Relaxed surfaces of HgGa2Te4 (I-42m)

Miller indices refer to the conventional cell with roughly a = 6.0 Å, c = 12.2 Å. A slab's termination, or an adsorbate's site, needn't be the most stable one. Unless it was free, the lattice is the bulk crystal's, which may come from another functional.

A (001) slab (8 Ga, 4 Hg and 16 Te atoms), relaxed in r2SCAN+rVV10:
28
Lattice="5.9531 0 0 0 11.9062 0 0 0 26.7244" pbc="T T F"
Hg 0 0 8.349
Te 1.865 1.875 8.647
Te 4.409 4.44 8.617
Te 1.544 7.467 8.617
Te 4.088 10.032 8.647
Ga 5.924 3.138 10.249
Ga 2.977 5.953 10.206
Ga 0.029 8.768 10.249
Ga 2.977 0 10.277
Te 4.691 1.315 11.804
Te 1.262 10.591 11.804
Te 1.331 4.674 11.884
Te 4.623 7.232 11.884
Hg 2.977 2.959 13.362
Hg 2.977 8.948 13.362
Te 4.623 4.674 14.84
Te 1.331 7.232 14.84
Te 1.262 1.315 14.92
Te 4.691 10.591 14.92
Ga 2.977 0 16.447
Ga 0.029 3.138 16.476
Ga 2.977 5.953 16.518
Ga 5.924 8.768 16.476
Te 4.088 1.875 18.077
Te 1.544 4.44 18.107
Te 4.409 7.467 18.107
Te 1.865 10.032 18.077
Hg 0 0 18.376

A (001) slab (4 Ga, 2 Hg and 8 Te atoms), relaxed in r2SCAN+rVV10 with the first 7 atoms held:
14
Lattice="5.9531 0 0 0 5.9531 0 0 0 25.1948" pbc="T T F"
Ga 2.977 0 10.246
Ga 0 2.977 10.246
Te 1.305 1.305 11.833
Te 4.648 4.648 11.833
Hg 2.977 2.977 13.362
Te 4.648 1.305 14.892
Te 1.305 4.648 14.892
Hg 0 0 8.195
Te 4.067 1.886 8.608
Te 1.886 4.067 8.608
Ga 2.977 0 16.535
Ga 0 2.977 16.535
Te 1.539 1.539 18.083
Te 4.414 4.414 18.083

A (103) slab (8 Ga, 4 Hg and 16 Te atoms), relaxed in r2SCAN+rVV10:
28
Lattice="5.9531 0 0 -2.9765 10.8894 0 0 0 26.8737" pbc="T T F"
Te 4.481 4.501 7.011
Te -1.571 8.715 7.259
Ga 3.32 6.559 7.97
Te 1.683 2.233 8.592
Hg -2.663 10.671 8.766
Ga -0.04 4.177 9.142
Te 1.227 6.518 9.512
Te 1.214 10.379 10.566
Ga 2.959 1.821 10.868
Te 4.619 3.783 11.443
Hg 2.88 5.981 11.744
Te -1.399 8.251 12.009
Ga 2.896 10.223 12.619
Te 1.245 1.618 12.897
Te 1.245 5.516 13.976
Ga -0.081 7.8 14.255
Te 1.577 9.772 14.865
Hg 2.88 1.152 15.13
Te 4.619 3.351 15.431
Ga 2.959 5.313 16.005
Te -1.762 7.644 16.308
Te 1.227 0.616 17.361
Ga -0.04 2.957 17.732
Hg 0.314 7.352 18.108
Te 1.683 4.901 18.282
Ga 3.32 0.575 18.903
Te 1.406 9.308 19.615
Te 4.481 2.633 19.863

A (105) slab (10 Ga, 5 Hg and 20 Te atoms), relaxed in r2SCAN+rVV10 with the first 14 atoms held:
35
Lattice="5.9531 0 0 -2.9765 16.1349 0 0 0 26.243" pbc="T T F"
Te 4.648 3.02 11.206
Ga 2.977 14.593 11.397
Te 1.305 9.693 11.729
Hg 2.977 5.153 11.972
Te 1.305 0.612 12.215
Ga 0 11.847 12.547
Te -1.305 7.285 12.737
Te 1.671 13.664 13.506
Ga 2.977 9.102 13.696
Te 1.305 4.202 14.028
Hg 0 15.797 14.271
Te -1.671 11.256 14.514
Ga 0 6.356 14.846
Te 4.648 1.794 15.037
Te 4.506 4.674 7.087
Te 1.93 2.381 8.021
Te -1.495 8.79 8.046
Hg 0.019 0.585 8.444
Ga 3.359 6.561 8.389
Ga 0.053 4.061 9.133
Te 1.154 15.063 9.403
Te 1.301 6.266 9.915
Hg 3.323 10.271 9.982
Ga 2.966 1.242 10.269
Te -1.313 12.768 10.396
Te 1.727 8.161 15.804
Ga 3.035 3.67 16.068
Hg 0.45 10.609 16.242
Te -1.707 14.859 16.298
Te 4.493 5.676 16.86
Ga 0.105 1.012 17.185
Ga 0.406 14.567 17.789
Te 1.484 12.306 18.044
Te 1.58 2.923 18.061
Te 4.555 0.212 19.151

A (102) slab (10 Ga, 5 Hg and 20 Te atoms), relaxed in r2SCAN+rVV10:
35
Lattice="5.9531 0 0 0 17.2371 0 0 0 23.1733" pbc="T T F"
Te 1.402 14.945 6.646
Te 1.119 6.502 6.897
Te 1.506 10.774 7.16
Te 1.725 2.214 7.278
Ga 0.335 12.955 7.741
Ga 0.334 4.344 7.856
Hg 0.332 17.054 7.919
Te 4.634 8.847 9.042
Hg 2.757 6.758 9.117
Ga 2.947 10.863 9.314
Te 4.201 13.239 9.269
Ga 3.006 2.205 9.617
Te 4.466 4.392 9.664
Te 4.246 17.128 9.753
Ga 5.907 8.82 11.354
Te 1.277 2.471 11.597
Te 1.277 6.542 11.577
Te 1.59 10.874 11.612
Hg 5.813 13.125 11.587
Te 1.59 15.376 11.561
Ga 5.907 0.193 11.819
Te 4.246 9.123 13.421
Te 4.466 4.621 13.509
Ga 3.006 6.808 13.556
Te 4.201 13.012 13.904
Ga 2.947 15.387 13.859
Te 4.634 0.166 14.131
Hg 2.757 2.255 14.056
Ga 0.334 4.669 15.318
Hg 0.332 9.196 15.255
Ga 0.335 13.296 15.433
Te 1.725 6.799 15.896
Te 1.506 15.476 16.013
Te 1.119 2.512 16.277
Te 1.402 11.306 16.527
